Relaxed crystal structures

Co3Ga (P63/mmc), relaxed in r2SCAN:
{"group": "P6_3/mmc", "cell": {"a": 5.035, "c": 4.147}, "sites": [["Co", "6h", 0.8343, 0.6686, 0.25], ["Ga", "2c", "1/3", "2/3", 0.25]]}

CrCo6Ga5 (Cmmm), relaxed in r2SCAN:
{"group": "Cmmm", "cell": {"a": 4.083, "b": 12.258, "c": 5.586}, "sites": [["Cr", "2a", 0, 0, 0], ["Co", "4l", 0, 0.5, 0.2543], ["Co", "8n", 0, 0.168, 0.2502], ["Ga", "2d", 0, 0, 0.5], ["Ga", "4i", 0, 0.3384, 0], ["Ga", "4j", 0, 0.3336, 0.5]]}

MnCo5Ga6 (Immm), relaxed in r2SCAN:
{"group": "Immm", "cell": {"a": 4.052, "b": 5.873, "c": 12.152}, "sites": [["Mn", "2a", 0, 0, 0], ["Co", "2d", 0.5, 0, 0.5], ["Co", "4i", 0, 0, 0.3302], ["Co", "4j", 0.5, 0, 0.1579], ["Ga", "4h", 0, 0.2327, 0.5], ["Ga", "8l", 0, 0.2595, 0.1714]]}

CrCo6Ga5 (P-3m1), relaxed in r2SCAN:
{"group": "P-3m1", "cell": {"a": 4.032, "c": 9.907}, "sites": [["Cr", "1a", 0, 0, 0], ["Co", "2d", "1/3", "2/3", 0.0873], ["Co", "2c", 0, 0, 0.2537], ["Co", "2d", "1/3", "2/3", 0.581], ["Ga", "2d", "1/3", "2/3", 0.8418], ["Ga", "2d", "1/3", "2/3", 0.3327], ["Ga", "1b", 0, 0, 0.5]]}
